Relaxed structures: bilayer VCl2

The layers stand free in vacuum.

One layer alone (2 Cl and 1 V atoms), relaxed in r2SCAN+rVV10:
3
Lattice="3.6157 0 0 -1.8079 3.1313 0 0 0 22.68" pbc="T T F"
Cl 1.808 1.044 12.849
V 0 0 14.203
Cl 0 2.088 15.557
